Relaxed surfaces of ZrAl8C7 (R-3m)

Miller indices refer to the conventional cell with roughly a = 3.3 Å, c = 57.8 Å. A slab's termination, or an adsorbate's site, needn't be the most stable one. Unless it was free, the lattice is the bulk crystal's, which may come from another functional.

A (0001) slab (8 Al, 7 C and 1 Zr atoms), relaxed in RPBE with the first 12 atoms held:
16
Lattice="3.3763 0 0 -1.6881 2.9239 0 0 0 32.6291" pbc="T T F"
Al 0 0 6.351
C 1.688 0.975 6.556
Al 1.688 0.975 8.525
C 0 0 9.538
Al 0 1.949 10.547
C 0 1.949 12.486
Al 0 0 12.827
Al 0 1.949 14.694
C 0 0 15.016
Al 0 0 16.969
C 0 1.949 17.9
Zr 1.688 0.975 19.286
C 0 0 20.673
Al 0 1.949 21.606
C 0 1.949 23.59
Al 0 0 23.78

A (0001) slab with H added as an adsorbate (24 Al, 21 C, 1 H and 3 Zr atoms), relaxed in RPBE with the first 36 atoms held:
49
Lattice="0 5.8479 0 -5.0644 2.9239 0 0 0 32.6291" pbc="T T F"
Al 0 0 6.351
Al -1.688 2.924 6.351
Al -3.376 5.848 6.351
C -1.688 0.975 6.556
C -3.376 3.899 6.556
C 0 3.899 6.556
Al -1.688 0.975 8.525
Al -3.376 3.899 8.525
Al 0 3.899 8.525
C 0 0 9.538
C -1.688 2.924 9.538
C -3.376 5.848 9.538
Al -3.376 1.949 10.547
Al 0 1.949 10.547
Al -1.688 4.873 10.547
C -3.376 1.949 12.486
C 0 1.949 12.486
C -1.688 4.873 12.486
Al 0 0 12.827
Al -1.688 2.924 12.827
Al -3.376 5.848 12.827
Al -3.376 1.949 14.694
Al 0 1.949 14.694
Al -1.688 4.873 14.694
C 0 0 15.016
C -1.688 2.924 15.016
C -3.376 5.848 15.016
Al 0 0 16.969
Al -1.688 2.924 16.969
Al -3.376 5.848 16.969
C -3.376 1.949 17.9
C 0 1.949 17.9
C -1.688 4.873 17.9
Zr -1.688 0.975 19.286
Zr -3.376 3.899 19.286
Zr 0 3.899 19.286
C -5.063 2.944 20.777
C -1.67 2.914 20.778
C -3.393 5.836 20.777
Al -5.063 4.873 21.575
Al -1.685 4.874 21.56
Al -3.375 7.794 21.56
Al -1.748 2.959 23.625
C -5.058 4.87 23.633
C -1.682 4.87 23.562
Al -3.306 5.881 23.635
C -3.371 7.793 23.562
Al -5.058 8.694 23.635
H -0.022 1.962 24.748
